Relaxed structures: P63/mmc Mg(10-10) on Pca21 ZrO2(100)

5 cells of Mg(10-10) on 3 of ZrO2(100), with [0001] along [001]; the film is strained by −2.9% and −3.3% in the plane and +2.1% along its normal. The learned potential PET-MAD placed the film on the substrate, for up to three pairs of terminations. DFT then relaxed up to 6 Å on each side of the interface, with the rest of the substrate held and the rest of the film rigid, and the same atoms of each slab alone.

The interface (Mg50O84Zr42), relaxed in r2SCAN+rVV10:
176
Lattice="0 5.0854 0 -15.1924 0 0 0 0 44.8" pbc="T T F"
O -15.166 3.837 6.695
O -10.102 3.837 6.695
O -5.038 3.837 6.695
O -12.683 1.144 6.877
O -7.619 1.144 6.877
O -2.555 1.144 6.877
Zr -13.976 2.555 7.644
Zr -8.912 2.555 7.644
Zr -3.848 2.555 7.644
Zr -11.362 5.036 7.8
Zr -6.298 5.036 7.8
Zr -1.234 5.036 7.8
O -12.453 3.485 8.499
O -7.389 3.485 8.499
O -2.325 3.485 8.499
O -15.096 1.267 8.756
O -10.031 1.267 8.756
O -4.967 1.267 8.756
O -15.081 3.8 9.293
O -10.017 3.8 9.293
O -4.953 3.8 9.293
O -12.427 0.863 9.622
O -7.363 0.863 9.622
O -2.299 0.863 9.622
Zr -11.341 2.543 10.241
Zr -6.277 2.543 10.241
Zr -1.213 2.543 10.241
Zr -14.003 5.065 10.529
Zr -8.939 5.065 10.529
Zr -3.875 5.065 10.529
O -12.987 3.311 11.124
O -7.923 3.311 11.124
O -2.859 3.311 11.124
O -10.306 1.264 11.542
O -5.242 1.264 11.542
O -0.178 1.264 11.542
O -10.313 3.803 11.864
O -5.248 3.803 11.864
O -0.184 3.803 11.864
O -13.018 0.709 12.335
O -7.954 0.709 12.335
O -2.889 0.709 12.335
Zr -14.013 2.551 12.871
Zr -8.949 2.551 12.871
Zr -3.885 2.551 12.871
Zr -11.308 0.008 13.195
Zr -6.244 0.008 13.195
Zr -1.179 0.008 13.195
O -12.303 3.252 13.731
O -7.239 3.252 13.731
O -2.175 3.252 13.731
O -14.998 1.272 14.259
O -9.934 1.272 14.259
O -4.869 1.272 14.259
O -14.998 3.814 14.443
O -9.934 3.814 14.443
O -4.869 3.814 14.443
O -12.303 0.709 14.971
O -7.239 0.709 14.971
O -2.175 0.709 14.971
Zr -11.308 2.551 15.507
Zr -6.244 2.551 15.507
Zr -1.179 2.551 15.507
Zr -14.013 0.008 15.831
Zr -8.949 0.008 15.831
Zr -3.885 0.008 15.831
O -13.018 3.252 16.367
O -7.954 3.252 16.367
O -2.889 3.252 16.367
O -10.323 1.272 16.895
O -5.259 1.272 16.895
O -0.195 1.272 16.895
O -10.323 3.814 17.079
O -5.259 3.814 17.079
O -0.195 3.814 17.079
O -13.018 0.709 17.607
O -7.954 0.709 17.607
O -2.889 0.709 17.607
Zr -14.013 2.551 18.143
Zr -8.949 2.551 18.143
Zr -3.885 2.551 18.143
Zr -11.308 0.008 18.467
Zr -6.244 0.008 18.467
Zr -1.179 0.008 18.467
O -12.303 3.252 19.003
O -7.239 3.252 19.003
O -2.175 3.252 19.003
O -15.024 1.291 19.507
O -9.944 1.264 19.496
O -4.874 1.268 19.507
O -14.998 3.842 19.738
O -4.864 3.819 19.749
O -9.955 3.805 19.754
O -7.261 0.735 20.246
O -12.339 0.755 20.22
O -2.188 0.705 20.278
Zr -6.204 2.529 20.77
Zr -11.366 2.559 20.794
Zr -1.175 2.56 20.788
Zr -14.028 0.054 21.116
Zr -8.954 5.08 21.073
Zr -3.858 5.057 21.151
O -7.89 3.302 21.623
O -13.025 3.35 21.629
O -2.893 3.207 21.666
O -5.256 1.221 22.106
O -10.281 1.288 22.062
O -0.176 1.314 22.115
O -0.228 3.877 22.419
O -5.283 3.773 22.46
O -10.322 3.866 22.461
O -12.903 0.89 22.864
O -2.955 0.584 23.04
O -8 0.673 22.974
Zr -8.92 2.505 23.267
Zr -3.897 2.465 23.419
Zr -14.039 2.594 23.4
Zr -11.28 0.172 23.773
Zr -6.263 5.042 23.778
Zr -1.195 5.009 23.862
O -12.582 3.715 24.338
O -2.285 3.157 24.471
O -7.595 3.329 24.543
O -15.054 1.246 24.713
O -5.177 1.392 24.748
O -10.238 1.881 24.724
Mg -13.798 0.011 25.823
Mg -11.89 2.631 25.865
Mg -0.455 2.748 25.943
Mg -6.161 2.846 25.903
Mg -9.08 2.925 26.194
Mg -3.166 3.182 26.3
Mg -4.759 0.433 26.621
Mg -10.875 0.155 27.133
Mg -7.692 0.34 27.255
Mg -1.682 0.383 27.312
Mg -13.772 2.82 28.545
Mg -4.708 2.801 28.825
Mg -10.762 2.748 28.89
Mg -7.704 2.84 28.927
Mg -1.612 2.86 28.965
Mg -12.318 0.247 29.895
Mg -9.267 0.253 29.927
Mg -6.192 0.272 29.931
Mg -3.188 0.269 29.932
Mg -0.085 0.291 29.901
Mg -12.281 2.802 31.739
Mg -9.242 2.802 31.739
Mg -6.204 2.802 31.739
Mg -3.165 2.802 31.739
Mg -0.127 2.802 31.739
Mg -13.8 0.259 32.728
Mg -10.761 0.259 32.728
Mg -7.723 0.259 32.728
Mg -4.684 0.259 32.728
Mg -1.646 0.259 32.728
Mg -13.803 2.802 34.537
Mg -10.765 2.802 34.537
Mg -7.726 2.802 34.537
Mg -4.688 2.802 34.537
Mg -1.649 2.802 34.537
Mg -12.284 0.258 35.5
Mg -9.245 0.258 35.5
Mg -6.207 0.258 35.5
Mg -3.169 0.258 35.5
Mg -0.13 0.258 35.5
Mg -12.288 2.801 37.362
Mg -9.25 2.801 37.362
Mg -6.211 2.801 37.362
Mg -3.173 2.801 37.362
Mg -0.134 2.801 37.362
Mg -13.807 0.258 38.258
Mg -10.768 0.258 38.258
Mg -7.73 0.258 38.258
Mg -4.691 0.258 38.258
Mg -1.653 0.258 38.258

The strained slab of P63/mmc Mg(10-10) alone (Mg50), relaxed in r2SCAN+rVV10:
50
Lattice="0 5.0854 0 -15.1924 0 0 0 0 25.6" pbc="T T F"
Mg -12.385 2.865 6.62
Mg -9.346 2.865 6.62
Mg -6.308 2.865 6.62
Mg -3.269 2.865 6.62
Mg -0.231 2.865 6.62
Mg -13.904 0.322 7.547
Mg -10.866 0.322 7.547
Mg -7.827 0.322 7.547
Mg -4.789 0.322 7.547
Mg -1.75 0.322 7.547
Mg -13.904 2.865 9.45
Mg -10.865 2.865 9.45
Mg -7.827 2.865 9.45
Mg -4.788 2.865 9.45
Mg -1.75 2.865 9.45
Mg -12.385 0.322 10.441
Mg -9.346 0.322 10.441
Mg -6.308 0.322 10.441
Mg -3.269 0.322 10.441
Mg -0.231 0.322 10.441
Mg -12.385 2.865 12.305
Mg -9.346 2.865 12.305
Mg -6.308 2.865 12.305
Mg -3.269 2.865 12.305
Mg -0.231 2.865 12.305
Mg -13.904 0.322 13.294
Mg -10.865 0.322 13.294
Mg -7.827 0.322 13.294
Mg -4.788 0.322 13.294
Mg -1.75 0.322 13.294
Mg -13.908 2.865 15.102
Mg -10.869 2.865 15.102
Mg -7.831 2.865 15.102
Mg -4.792 2.865 15.102
Mg -1.754 2.865 15.102
Mg -12.388 0.321 16.066
Mg -9.35 0.321 16.066
Mg -6.311 0.321 16.066
Mg -3.273 0.321 16.066
Mg -0.234 0.321 16.066
Mg -12.392 2.864 17.927
Mg -9.354 2.864 17.927
Mg -6.315 2.864 17.927
Mg -3.277 2.864 17.927
Mg -0.238 2.864 17.927
Mg -13.911 0.321 18.824
Mg -10.872 0.321 18.824
Mg -7.834 0.321 18.824
Mg -4.795 0.321 18.824
Mg -1.757 0.321 18.824
